Relaxed structures from a DFT study of an O vacancy holding one H in amorphous In-Ga oxide (In:Ga = 1:5)

They can include metastable forms and reference structures, such as a clean host or a free molecule. Learned potentials proposed many of the starting structures, and made any amorphous part.

A periodic cell (Ga60HIn12O107, charge -1), relaxed in HSE06:
180
Lattice="12.9771 0 0 0 12.9771 0 0 0 12.9771" pbc="T T T"
O 6.732 3.13 0.055
O 11.362 5.288 0.139
Ga 11.599 7.182 0.125
Ga 2.607 8.127 0.095
Ga 8.841 9.079 0.232
O 12.373 9.976 0.204
O 12.015 2.336 0.278
O 4.422 4.232 0.257
Ga 12.91 3.999 0.364
In 10.812 11.381 0.428
Ga 8.188 2.064 0.578
O 1.649 3.083 0.63
Ga 5.043 5.94 0.678
O 2.108 12.829 0.679
O 8.466 5.634 0.787
O 3.311 6.558 0.805
O 4.944 12.14 0.763
Ga 2.581 4.763 0.9
In 7.443 12.046 0.859
O 10.141 7.895 0.994
O 4.105 1.62 1.212
Ga 9.994 4.651 1.214
O 7.6 8.144 1.347
O 9.637 2.887 1.371
Ga 5.604 2.648 1.506
O 12.757 7.621 1.544
O 2.025 9.249 1.48
O 4.838 9.44 1.591
O 9.142 10.447 1.599
Ga 11.106 1.677 1.746
O 7.032 1.32 1.856
Ga 0.116 9.52 1.926
Ga 2.546 2.259 1.975
O 10.929 12.828 2.017
Ga 8.977 6.961 2.125
O 12.841 4.589 2.223
O 5.665 6.45 2.3
Ga 6.078 8.321 2.296
O 0.377 11.398 2.443
Ga 1.856 12.387 2.422
O 3.098 3.962 2.585
Ga 3.356 9.694 2.641
Ga 4.954 12.361 2.597
Ga 0.09 6.342 2.779
O 6.174 3.641 2.928
O 9.9 5.455 2.899
O 6.573 11.516 2.853
O 3.337 11.486 3.085
O 1.907 6.274 3.223
Ga 9.62 9.741 3.239
O 11.423 10.065 3.171
O 1.825 1.108 3.267
O 11.72 2.133 3.406
Ga 11.807 11.919 3.473
Ga 5.871 5.248 3.716
O 9.113 8.007 3.679
O 5.021 0.763 3.787
In 7.043 1.89 3.924
O 0.796 8.771 3.938
O 8.96 2.568 3.98
O 3.618 8.641 4.133
O 6.33 8.57 4.076
In 12.449 3.916 4.199
Ga 2.676 4.839 4.198
O 7.417 5.896 4.526
O 12.336 6.033 4.463
Ga 2.115 7.62 4.475
O 8.815 10.643 4.637
Ga 7.181 11.495 4.574
In 9.183 4.651 4.721
Ga 10.39 1.721 4.784
O 1.448 3.562 4.836
O 4.406 5.225 4.801
O 10.818 12.884 4.802
Ga 7.732 7.694 4.907
Ga 1.528 1.704 5.054
O 12.904 11.507 5.062
O 7.494 0.247 5.17
Ga 12.913 9.692 5.254
Ga 4.996 9.082 5.381
O 5.761 2.564 5.539
O 10.901 3.504 5.542
Ga 4.74 1.036 5.571
O 5.87 10.733 5.616
O 2.296 6.359 5.805
O 0.022 1.317 6.008
Ga 11.683 6.826 6.007
O 11.52 8.668 5.954
O 2.951 1.218 6.08
O 8.325 3.744 6.347
Ga 11.877 12.457 6.305
O 10.098 6.002 6.453
O 8.109 8.52 6.459
O 5.476 7.703 6.557
O 3.703 9.957 6.563
O 9.834 1.387 6.707
In 9.252 10.177 6.652
In 4.308 6.034 6.775
Ga 8.174 0.598 6.859
Ga 6.685 3.274 6.934
O 0.878 9.651 6.914
O 4.992 0.033 7.08
Ga 9.995 3.174 7.24
O 10.994 10.995 7.159
Ga 4.861 11.222 7.23
O 12.78 6.473 7.434
O 8.192 11.864 7.459
O 5.733 4.665 7.684
Ga 1.544 6.104 7.674
Ga 2.48 9.308 7.719
Ga 12.928 1.664 7.857
O 7.17 1.75 7.915
O 2.962 4.827 7.89
Ga 3.139 0.813 7.957
O 2.666 7.505 8.137
In 12.107 9.499 8.07
O 12.364 12.896 8.059
O 11.743 3.024 8.21
In 6.847 8.371 8.155
Ga 9.777 6.082 8.295
O 5.884 10.329 8.486
O 1.63 1.851 8.579
O 4.349 2.055 8.637
O 8.113 6.712 8.612
O 3.113 12.091 8.621
O 9.232 4.093 8.675
O 10.739 7.977 8.786
O 8.458 9.694 8.998
Ga 7.421 11.196 8.991
Ga 3.862 3.767 9.104
In 6.707 5.457 9.382
O 5.67 7.292 9.528
O 0.335 8.626 9.539
O 2.875 9.547 9.521
In 6.025 1.29 9.645
O 11.094 5.578 9.606
O 0.941 6.128 9.707
Ga 12.224 7.04 9.677
Ga 11.776 12.43 9.768
Ga 11.725 3.876 9.861
Ga 2.066 7.852 10.036
O 11.665 10.575 10.036
O 5.391 4.044 10.217
Ga 2.773 11.241 10.221
O 7.142 12.502 10.206
O 10.205 0.241 10.283
O 12.677 1.09 10.407
Ga 8.872 3.466 10.374
In 9.872 9.054 10.421
Ga 1.397 2.165 10.458
O 7.778 2.035 10.639
O 2.761 3.591 10.59
O 0.27 3.678 10.869
O 3.195 6.525 10.861
O 10.525 3.047 11.004
O 8.011 4.978 10.967
Ga 1.738 5.09 10.999
Ga 8.572 0.36 11.061
Ga 4.782 7.434 11.08
O 1.11 11.208 11.101
O 2.21 0.815 11.403
O 11.651 7.899 11.405
Ga -0.001 9.61 11.351
O 4.966 1.464 11.513
O 3.958 11.621 11.562
Ga 11.24 1.408 11.703
O 8.512 7.957 11.675
Ga 5.262 3.249 11.846
O 1.37 8.34 11.783
O 9.552 10.363 12.027
O 4.115 8.801 12.126
Ga 7.885 6.339 12.185
O 5.993 6.533 12.234
Ga 0.902 12.702 12.205
H 6.455 10.19 12.348
O 12.042 12.74 12.412
Ga 3.798 0.322 12.56
O 9.391 0.974 12.631
O 1.173 5.373 12.75
Ga 4.939 10.446 12.698

A periodic cell (Ga60HIn12O107, charge +1), relaxed in r2SCAN:
180
Lattice="12.9771 0 0 0 12.9771 0 0 0 12.9771" pbc="T T T"
O 6.601 3.14 0.078
O 11.296 5.234 0.123
Ga 11.581 7.138 0.093
Ga 2.655 8.201 0.083
O 12.359 9.949 0.151
O 12.016 2.353 0.302
O 4.32 4.268 0.264
Ga 8.764 8.983 0.266
Ga 12.889 4.046 0.384
Ga 7.911 1.901 0.547
In 10.908 11.385 0.51
O 1.609 3.132 0.622
Ga 5.001 5.947 0.684
O 2.149 12.762 0.684
O 8.404 5.576 0.812
O 3.289 6.623 0.811
In 7.203 11.643 0.819
O 4.946 12.235 0.805
O 9.526 2.687 1.035
Ga 2.513 4.843 0.953
O 10.11 7.864 0.975
Ga 9.887 4.503 1.128
O 4.007 1.655 1.214
O 7.574 8.07 1.396
O 12.735 7.628 1.508
O 2.028 9.311 1.463
O 9.063 10.463 1.481
Ga 5.484 2.691 1.554
O 4.841 9.46 1.598
Ga 11.043 1.668 1.729
O 6.824 1.261 1.894
Ga 0.12 9.518 1.899
Ga 2.467 2.309 1.994
O 10.826 12.839 2.018
Ga 8.992 6.868 2.145
O 12.869 4.628 2.223
O 5.603 6.442 2.321
Ga 6.029 8.287 2.321
O 0.334 11.433 2.391
Ga 1.84 12.401 2.439
O 3.068 3.993 2.613
Ga 3.355 9.749 2.647
Ga 4.933 12.472 2.633
O 9.919 5.322 2.829
Ga 0.072 6.385 2.785
O 6.162 3.662 2.94
O 6.547 11.553 2.861
O 11.352 10.11 2.974
O 3.334 11.531 3.122
O 1.898 6.296 3.201
Ga 9.578 9.713 3.157
O 1.762 1.128 3.267
O 11.675 2.163 3.355
Ga 11.785 11.921 3.463
Ga 5.848 5.253 3.744
O 9.151 7.971 3.662
O 4.959 0.847 3.824
In 7.019 1.909 3.922
O 8.964 2.563 3.869
O 0.773 8.793 3.904
O 6.357 8.605 4.076
O 3.628 8.654 4.117
In 12.43 3.938 4.181
Ga 2.651 4.867 4.24
Ga 2.117 7.644 4.447
O 7.434 5.9 4.494
O 12.305 6.068 4.464
O 8.816 10.637 4.552
Ga 7.181 11.507 4.582
Ga 10.362 1.718 4.747
In 9.181 4.631 4.699
O 4.394 5.245 4.836
O 10.802 12.886 4.774
O 1.42 3.572 4.865
Ga 7.741 7.692 4.9
O 12.877 11.5 5.037
Ga 1.522 1.712 5.065
O 7.501 0.262 5.16
Ga 12.95 9.697 5.275
Ga 5.008 9.11 5.373
O 10.894 3.476 5.53
Ga 4.73 1.075 5.61
O 5.767 2.592 5.573
O 5.87 10.761 5.622
O 2.258 6.359 5.778
O 11.482 8.721 5.914
O 0.009 1.291 6.014
Ga 11.657 6.872 6.003
O 2.935 1.206 6.099
O 8.343 3.702 6.328
Ga 11.876 12.505 6.291
O 10.09 5.989 6.421
O 5.522 7.72 6.532
O 8.159 8.499 6.458
O 3.7 9.964 6.542
In 9.349 10.131 6.534
O 9.85 1.353 6.699
In 4.322 6.075 6.803
Ga 8.177 0.577 6.855
O 0.892 9.642 6.919
Ga 6.707 3.269 6.966
O 5.027 0.056 7.102
Ga 10.009 3.139 7.232
O 11 11.048 7.165
Ga 4.829 11.243 7.25
O 12.78 6.512 7.445
O 8.236 11.814 7.392
Ga 1.562 6.08 7.639
O 5.753 4.674 7.707
Ga 2.509 9.288 7.711
Ga 12.967 1.66 7.866
O 2.975 4.803 7.856
Ga 3.175 0.799 7.966
O 7.234 1.753 7.966
O 2.706 7.477 8.106
In 6.863 8.378 8.145
In 12.125 9.58 8.098
O 12.351 12.907 8.081
O 11.761 3.013 8.204
Ga 9.771 6.011 8.255
O 5.875 10.327 8.48
O 1.676 1.854 8.576
O 4.372 2.066 8.625
O 3.173 12.059 8.62
O 9.222 4.075 8.666
O 8.188 6.76 8.712
O 10.785 7.958 8.665
Ga 7.429 11.191 8.912
Ga 3.926 3.792 9.07
O 8.438 9.676 9.085
In 6.757 5.446 9.398
Ga 12.289 6.991 9.481
O 5.671 7.263 9.489
O 0.359 8.604 9.519
O 2.924 9.512 9.515
O 11.11 5.564 9.582
In 6.044 1.349 9.675
O 0.991 6.083 9.667
Ga 11.799 3.886 9.839
Ga 11.84 12.415 9.797
Ga 2.094 7.831 10.025
O 11.68 10.578 10.045
O 7.202 12.513 10.138
O 5.467 3.98 10.209
Ga 2.847 11.203 10.232
In 9.831 8.764 10.338
O 12.797 1.047 10.377
Ga 8.956 3.495 10.406
Ga 1.52 2.165 10.451
O 10.322 0.255 10.592
O 2.865 3.6 10.621
O 7.863 2.076 10.758
O 0.338 3.64 10.846
O 3.221 6.521 10.864
Ga 8.581 0.4 10.994
O 10.612 3.017 11
O 8.088 4.991 10.982
Ga 1.782 5.086 11.014
Ga 4.809 7.435 11.053
O 1.148 11.188 11.07
Ga 0.005 9.581 11.31
O 2.267 0.798 11.417
O 11.611 7.874 11.363
O 4.983 1.451 11.525
H 8.831 10.839 11.624
O 4.035 11.604 11.578
Ga 11.523 1.471 11.669
O 8.425 7.951 11.7
O 1.409 8.358 11.767
Ga 5.12 3.267 11.857
O 9.588 10.324 11.939
O 4.234 8.833 12.116
Ga 7.835 6.295 12.223
O 5.97 6.488 12.223
Ga 0.979 12.643 12.22
O 12.125 12.774 12.491
Ga 3.81 0.336 12.587
O 1.13 5.426 12.731
Ga 5.044 10.47 12.729
O 8.437 0.217 12.847

A periodic cell (Ga60HIn12O107, charge +1), relaxed in HSE06:
180
Lattice="12.9771 0 0 0 12.9771 0 0 0 12.9771" pbc="T T T"
O 6.617 3.105 0.088
O 11.291 5.256 0.147
Ga 11.569 7.162 0.12
Ga 2.642 8.193 0.094
O 4.341 4.259 0.245
O 12.371 10.001 0.193
O 11.996 2.392 0.299
Ga 8.781 8.965 0.264
Ga 12.884 4.073 0.398
In 10.899 11.404 0.482
Ga 7.917 1.875 0.602
O 1.592 3.128 0.625
Ga 4.989 5.943 0.677
O 2.145 12.796 0.715
O 8.402 5.565 0.807
O 3.278 6.603 0.802
In 7.201 11.585 0.792
O 4.939 12.237 0.81
Ga 2.527 4.811 0.905
O 9.527 2.676 1.049
O 10.105 7.862 1.023
Ga 9.884 4.498 1.131
O 4.011 1.669 1.205
O 7.578 8.072 1.4
O 12.732 7.645 1.531
O 2.027 9.291 1.491
O 9.087 10.455 1.464
Ga 5.489 2.683 1.562
O 4.841 9.456 1.61
Ga 11.06 1.663 1.722
O 6.811 1.261 1.928
Ga 0.117 9.536 1.918
Ga 2.465 2.304 1.983
O 10.853 12.837 2.005
Ga 8.977 6.853 2.15
O 12.873 4.648 2.23
O 5.61 6.434 2.304
Ga 6.033 8.28 2.317
O 0.364 11.436 2.429
Ga 1.863 12.407 2.464
O 3.062 3.994 2.585
Ga 4.96 12.454 2.636
Ga 3.358 9.741 2.659
O 9.887 5.302 2.833
Ga 0.084 6.4 2.797
O 6.578 11.546 2.84
O 6.157 3.643 2.953
O 11.372 10.11 2.977
Ga 9.606 9.684 3.124
O 3.353 11.522 3.12
O 1.899 6.308 3.232
O 1.782 1.137 3.279
O 11.666 2.187 3.343
Ga 11.799 11.915 3.462
Ga 5.863 5.248 3.721
O 9.143 7.961 3.66
O 4.97 0.807 3.852
In 7.007 1.881 3.944
O 8.941 2.549 3.887
O 0.78 8.789 3.97
O 6.349 8.558 4.078
O 3.629 8.651 4.127
In 12.43 3.949 4.175
Ga 2.66 4.863 4.209
O 7.437 5.886 4.496
O 12.292 6.069 4.458
Ga 2.124 7.645 4.479
O 8.842 10.609 4.522
Ga 7.217 11.483 4.557
Ga 10.363 1.72 4.729
In 9.17 4.604 4.692
O 1.42 3.584 4.844
O 4.405 5.216 4.806
O 10.824 12.9 4.756
Ga 7.747 7.678 4.903
O 12.875 11.504 5.049
Ga 1.531 1.729 5.069
O 7.514 0.227 5.163
Ga 12.934 9.707 5.316
Ga 5.01 9.072 5.372
O 10.895 3.471 5.512
Ga 4.723 1.067 5.629
O 5.786 2.561 5.59
O 5.88 10.734 5.566
O 2.315 6.361 5.795
O 11.425 8.734 5.845
O 0.027 1.302 6.021
Ga 11.63 6.9 5.975
O 2.937 1.235 6.114
O 8.368 3.698 6.341
Ga 11.881 12.528 6.284
O 10.089 5.986 6.411
O 5.524 7.701 6.548
O 8.158 8.505 6.456
O 3.715 9.963 6.547
In 9.449 10.056 6.455
O 9.857 1.336 6.683
In 4.384 6.015 6.762
Ga 8.209 0.517 6.853
Ga 6.741 3.234 6.974
O 0.868 9.671 6.963
O 4.988 0.026 7.114
O 11.022 11.052 7.136
Ga 10.026 3.11 7.218
Ga 4.909 11.213 7.172
O 12.819 6.545 7.374
O 8.294 11.749 7.376
Ga 1.619 6.107 7.625
O 5.826 4.669 7.685
Ga 2.51 9.338 7.731
O 7.237 1.694 7.946
Ga 12.962 1.682 7.866
O 3.035 4.83 7.865
Ga 3.142 0.799 7.981
O 2.68 7.533 8.127
O 12.301 12.951 8.081
O 11.755 3.035 8.194
Ga 9.717 5.925 8.22
In 6.881 8.375 8.154
In 12.156 9.711 8.201
O 5.912 10.327 8.435
O 1.66 1.886 8.583
O 4.369 2.055 8.628
O 10.824 8.065 8.63
O 9.24 4.044 8.664
O 8.19 6.741 8.713
O 3.053 12.098 8.659
Ga 7.476 11.16 8.899
Ga 3.895 3.768 9.095
Ga 12.321 6.992 9.249
O 8.393 9.623 9.196
In 6.72 5.463 9.403
O 11.108 5.614 9.514
O 5.69 7.286 9.513
O 0.339 8.595 9.549
O 2.901 9.549 9.535
In 6.03 1.295 9.647
O 0.987 6.066 9.598
Ga 11.768 3.923 9.825
Ga 11.818 12.486 9.812
Ga 2.078 7.864 10.028
O 11.728 10.667 10.075
O 7.22 12.497 10.107
O 5.424 4.016 10.215
In 9.831 8.674 10.346
Ga 2.811 11.234 10.259
O 12.767 1.095 10.369
Ga 8.922 3.483 10.4
Ga 1.487 2.177 10.461
O 10.3 0.3 10.625
O 2.813 3.61 10.609
O 7.827 2.067 10.717
O 0.3 3.664 10.828
O 3.194 6.546 10.853
Ga 8.552 0.406 11.007
O 10.588 3.058 10.995
O 8.05 4.978 10.966
Ga 1.741 5.102 10.98
Ga 4.788 7.442 11.056
O 1.159 11.168 11.16
O 2.229 0.815 11.444
O 11.577 7.973 11.442
Ga 12.958 9.564 11.362
O 4.974 1.45 11.498
H 8.847 10.784 11.575
O 4.028 11.621 11.586
Ga 11.514 1.52 11.671
O 8.445 7.906 11.725
O 1.397 8.35 11.785
Ga 5.169 3.251 11.852
O 9.595 10.294 11.932
O 4.223 8.834 12.135
Ga 7.814 6.27 12.225
O 5.955 6.496 12.224
Ga 0.971 12.64 12.262
O 12.118 12.818 12.496
Ga 3.803 0.347 12.59
O 1.134 5.413 12.714
Ga 5.013 10.48 12.738
O 8.396 0.209 12.853

A periodic cell (Ga60HIn12O107, charge +1), relaxed in r2SCAN:
180
Lattice="12.9771 0 0 0 12.9771 0 0 0 12.9771" pbc="T T T"
O 6.63 3.134 0.117
O 11.31 5.211 0.141
Ga 11.618 7.112 0.12
Ga 2.681 8.229 0.103
Ga 8.859 8.975 0.227
O 12.423 9.993 0.175
O 12.022 2.339 0.3
Ga 12.901 4.027 0.359
O 4.366 4.207 0.354
In 10.841 11.346 0.42
Ga 7.873 1.851 0.625
O 1.66 3.146 0.631
In 7.298 11.493 0.644
O 4.887 12.242 0.614
O 2.098 12.833 0.618
Ga 5.023 5.922 0.695
O 8.428 5.561 0.803
O 3.323 6.625 0.798
O 9.511 2.636 1.045
Ga 2.48 4.888 1.037
O 10.165 7.849 1.006
Ga 9.884 4.46 1.12
O 4.05 1.575 1.449
O 7.614 8.036 1.359
O 12.797 7.635 1.504
O 2.124 9.333 1.498
Ga 5.438 2.816 1.577
O 8.997 10.438 1.56
Ga 11.049 1.624 1.715
O 6.71 1.265 1.943
Ga 0.153 9.534 1.912
O 5.077 9.624 1.91
Ga 2.456 2.333 2.045
O 10.844 12.793 1.979
Ga 9.04 6.853 2.138
O 12.926 4.619 2.214
H 5.657 10.425 2.322
O 5.584 6.414 2.352
Ga 6.142 8.176 2.386
O 0.364 11.423 2.415
Ga 1.835 12.439 2.384
Ga 4.947 12.835 2.377
O 3.077 4.01 2.659
Ga 3.379 9.869 2.712
O 6.425 11.545 2.708
O 9.934 5.288 2.825
Ga 0.085 6.382 2.785
O 6.174 3.702 2.983
O 11.352 10.095 3.021
O 3.397 11.674 2.996
O 1.919 6.302 3.185
Ga 9.573 9.715 3.196
O 1.71 1.143 3.272
O 11.642 2.155 3.346
Ga 11.779 11.911 3.447
O 9.171 7.952 3.669
Ga 5.843 5.266 3.821
O 5.051 0.778 3.933
O 8.934 2.562 3.872
O 0.784 8.814 3.882
In 6.98 1.941 3.975
O 6.403 8.549 4.132
O 3.633 8.688 4.117
In 12.406 3.929 4.157
Ga 2.628 4.889 4.292
O 12.302 6.056 4.447
Ga 2.125 7.665 4.425
O 7.444 5.901 4.526
O 8.723 10.652 4.535
Ga 7.098 11.557 4.463
In 9.175 4.62 4.698
Ga 10.333 1.711 4.751
O 10.785 12.879 4.764
O 1.394 3.576 4.87
O 4.376 5.273 4.883
Ga 7.815 7.674 4.954
O 12.869 11.502 5.037
O 7.523 0.254 5.137
Ga 1.486 1.713 5.076
Ga 12.931 9.695 5.257
Ga 5.024 9.086 5.38
O 10.875 3.481 5.525
O 5.724 2.623 5.616
O 5.852 10.771 5.556
Ga 4.712 1.087 5.67
O 2.224 6.381 5.766
O 11.508 8.686 5.922
O 12.951 1.292 6.021
Ga 11.661 6.842 6.001
O 2.909 1.222 6.107
O 8.307 3.715 6.328
Ga 11.856 12.487 6.285
O 10.08 5.998 6.444
O 8.174 8.532 6.487
O 3.699 9.964 6.519
O 5.504 7.726 6.573
In 9.229 10.255 6.556
O 9.813 1.38 6.691
In 4.269 6.113 6.849
Ga 8.136 0.618 6.852
O 0.877 9.635 6.907
Ga 6.676 3.317 6.994
O 10.977 11.017 7.136
O 5.026 0.061 7.157
Ga 9.979 3.17 7.239
Ga 4.845 11.248 7.177
O 12.743 6.505 7.464
O 8.192 11.891 7.469
Ga 1.508 6.099 7.66
Ga 2.496 9.307 7.688
O 5.673 4.679 7.751
Ga 12.893 1.671 7.872
O 2.916 4.824 7.872
Ga 3.072 0.836 7.974
O 7.191 1.786 7.97
O 2.683 7.487 8.098
In 12.079 9.505 8.051
O 12.279 12.918 8.081
O 11.716 3.04 8.225
In 6.863 8.385 8.165
Ga 9.774 6.086 8.293
O 5.839 10.337 8.449
O 2.97 12.079 8.507
O 1.601 1.923 8.562
O 8.111 6.712 8.618
O 4.299 2.065 8.657
O 9.206 4.082 8.683
O 10.73 7.977 8.784
Ga 7.367 11.203 8.958
Ga 3.89 3.811 9.076
O 8.405 9.708 9.052
In 6.713 5.469 9.425
O 0.339 8.651 9.541
O 2.917 9.533 9.491
O 11.08 5.589 9.628
O 5.673 7.317 9.55
In 5.992 1.331 9.66
O 0.962 6.149 9.727
Ga 12.229 7.046 9.663
Ga 11.762 12.419 9.791
Ga 11.737 3.905 9.868
Ga 2.087 7.864 10.019
O 11.606 10.576 10.044
Ga 2.724 11.247 10.117
O 5.419 4.008 10.232
O 7.091 12.504 10.188
O 12.74 1.078 10.364
Ga 1.451 2.229 10.434
Ga 8.891 3.457 10.393
In 9.854 9.053 10.411
O 10.254 0.288 10.559
O 2.798 3.648 10.607
O 7.807 2.032 10.754
O 0.272 3.681 10.908
O 3.23 6.587 10.894
Ga 8.521 0.337 11.021
O 10.551 3.035 11.034
O 8.03 4.956 10.991
Ga 1.772 5.141 11.046
O 1.083 11.227 11.032
Ga 4.825 7.483 11.119
O 2.212 0.822 11.337
Ga 0.012 9.594 11.336
O 4.022 11.683 11.34
O 11.679 7.885 11.418
O 4.937 1.492 11.541
Ga 11.46 1.487 11.656
O 8.5 7.917 11.671
O 1.469 8.429 11.773
Ga 5.194 3.281 11.875
O 9.511 10.354 12.059
Ga 7.874 6.3 12.21
O 5.984 6.478 12.244
Ga 0.905 12.694 12.169
O 4.325 8.889 12.259
Ga 5.119 10.639 12.426
O 12.057 12.782 12.446
Ga 3.736 0.325 12.451
O 1.135 5.451 12.769
O 8.391 0.202 12.88

A periodic cell (Ga60HIn12O107, charge +1), relaxed in HSE06:
180
Lattice="12.9771 0 0 0 12.9771 0 0 0 12.9771" pbc="T T T"
O 6.637 3.115 0.123
Ga 11.619 7.112 0.137
Ga 2.689 8.226 0.102
O 11.314 5.214 0.17
Ga 8.875 8.968 0.231
O 12.424 9.992 0.183
O 12.008 2.36 0.296
O 4.383 4.204 0.345
Ga 12.902 4.031 0.395
In 10.857 11.346 0.422
O 1.654 3.136 0.643
In 7.304 11.482 0.638
O 4.854 12.245 0.609
O 2.083 12.861 0.611
Ga 7.88 1.846 0.655
Ga 5.022 5.923 0.692
O 8.442 5.568 0.786
O 3.32 6.611 0.788
Ga 2.501 4.86 1.002
O 10.169 7.847 1.022
O 9.514 2.635 1.06
Ga 9.881 4.46 1.13
O 7.623 8.039 1.367
O 4.061 1.581 1.474
O 12.794 7.633 1.524
O 2.13 9.315 1.508
Ga 5.446 2.813 1.582
O 8.994 10.438 1.552
Ga 11.061 1.618 1.71
Ga 0.158 9.532 1.915
O 5.078 9.611 1.923
O 6.712 1.272 1.96
Ga 2.463 2.331 2.048
O 10.855 12.789 1.979
Ga 9.039 6.852 2.138
O 12.927 4.623 2.231
O 5.59 6.412 2.344
H 5.646 10.409 2.304
Ga 6.152 8.17 2.391
O 0.373 11.414 2.428
Ga 1.834 12.441 2.367
Ga 4.942 12.831 2.371
O 3.074 4.016 2.643
Ga 3.376 9.867 2.718
O 6.429 11.552 2.686
O 9.901 5.283 2.832
Ga 0.098 6.382 2.799
O 6.167 3.695 2.993
O 11.347 10.097 3.007
O 3.39 11.67 2.977
O 1.922 6.309 3.207
Ga 9.573 9.714 3.182
O 1.716 1.141 3.268
O 11.625 2.172 3.34
Ga 11.781 11.901 3.447
O 9.163 7.959 3.666
Ga 5.851 5.269 3.813
O 5.064 0.74 3.946
O 8.912 2.559 3.892
O 0.795 8.813 3.907
In 6.971 1.929 3.982
O 6.396 8.514 4.14
O 3.631 8.697 4.126
In 12.407 3.926 4.163
Ga 2.635 4.887 4.276
O 12.301 6.043 4.449
Ga 2.134 7.667 4.439
Ga 7.098 11.562 4.434
O 7.448 5.899 4.531
O 8.72 10.655 4.518
Ga 10.327 1.714 4.744
In 9.164 4.609 4.7
O 1.397 3.575 4.849
O 10.795 12.887 4.759
O 4.382 5.261 4.872
Ga 7.825 7.671 4.958
O 12.856 11.49 5.037
O 7.519 0.242 5.139
Ga 1.493 1.715 5.067
Ga 12.948 9.691 5.282
Ga 5.026 9.064 5.383
O 10.869 3.481 5.513
O 5.861 10.753 5.522
O 5.731 2.604 5.618
Ga 4.704 1.081 5.67
O 2.255 6.39 5.778
O 11.539 8.668 5.937
O 12.966 1.285 6.009
Ga 11.676 6.827 6.01
O 2.911 1.244 6.106
O 8.306 3.729 6.339
Ga 11.851 12.477 6.277
O 10.091 5.997 6.45
O 8.17 8.556 6.481
O 3.716 9.961 6.528
In 9.226 10.272 6.527
O 5.498 7.716 6.59
O 9.796 1.389 6.675
Ga 8.136 0.61 6.849
In 4.281 6.092 6.831
O 0.878 9.661 6.934
Ga 6.678 3.308 6.991
O 10.979 10.993 7.117
Ga 4.897 11.229 7.13
O 4.984 0.041 7.154
Ga 9.978 3.169 7.229
O 12.759 6.485 7.459
O 8.206 11.884 7.472
O 5.683 4.67 7.75
Ga 1.525 6.123 7.665
Ga 2.502 9.336 7.703
Ga 12.887 1.675 7.845
O 2.937 4.85 7.889
Ga 3.061 0.831 7.97
O 7.171 1.767 7.956
O 2.671 7.516 8.112
In 12.077 9.498 8.059
O 12.219 12.947 8.065
O 11.711 3.035 8.207
In 6.879 8.381 8.169
Ga 9.776 6.08 8.292
O 5.867 10.336 8.42
O 1.585 1.923 8.55
O 2.881 12.101 8.522
O 8.106 6.694 8.591
O 4.293 2.056 8.664
O 9.228 4.078 8.682
O 10.736 7.986 8.808
Ga 7.381 11.198 8.962
Ga 3.889 3.805 9.081
O 8.392 9.698 9.092
In 6.701 5.479 9.417
O 2.907 9.552 9.505
O 11.085 5.593 9.62
O 5.706 7.333 9.575
O 0.327 8.662 9.562
In 5.985 1.324 9.652
O 0.959 6.17 9.736
Ga 12.224 7.055 9.693
Ga 11.725 3.904 9.844
Ga 11.733 12.431 9.773
Ga 2.083 7.876 10.022
O 11.606 10.594 10.033
Ga 2.704 11.264 10.122
O 5.408 4.027 10.237
O 7.098 12.514 10.169
O 12.738 1.042 10.377
Ga 1.446 2.23 10.412
Ga 8.887 3.467 10.386
In 9.863 9.064 10.421
O 10.243 0.287 10.583
O 2.784 3.652 10.591
O 7.796 2.044 10.723
O 0.267 3.672 10.857
O 3.23 6.607 10.897
Ga 8.507 0.359 11.023
O 10.547 3.03 11.016
O 8.018 4.964 10.974
Ga 1.754 5.134 11.027
Ga 4.825 7.491 11.124
O 1.085 11.228 11.066
O 2.204 0.836 11.335
Ga 0.023 9.6 11.347
O 4.024 11.692 11.326
O 11.683 7.88 11.438
O 4.933 1.498 11.53
Ga 11.46 1.492 11.653
O 8.524 7.914 11.68
O 1.474 8.434 11.781
Ga 5.221 3.275 11.872
O 9.538 10.343 12.073
Ga 7.875 6.303 12.2
Ga 0.889 12.718 12.159
O 5.987 6.494 12.255
O 4.332 8.9 12.266
Ga 3.726 0.324 12.432
Ga 5.107 10.657 12.427
O 12.052 12.808 12.485
O 1.141 5.42 12.759
O 8.361 0.21 12.874
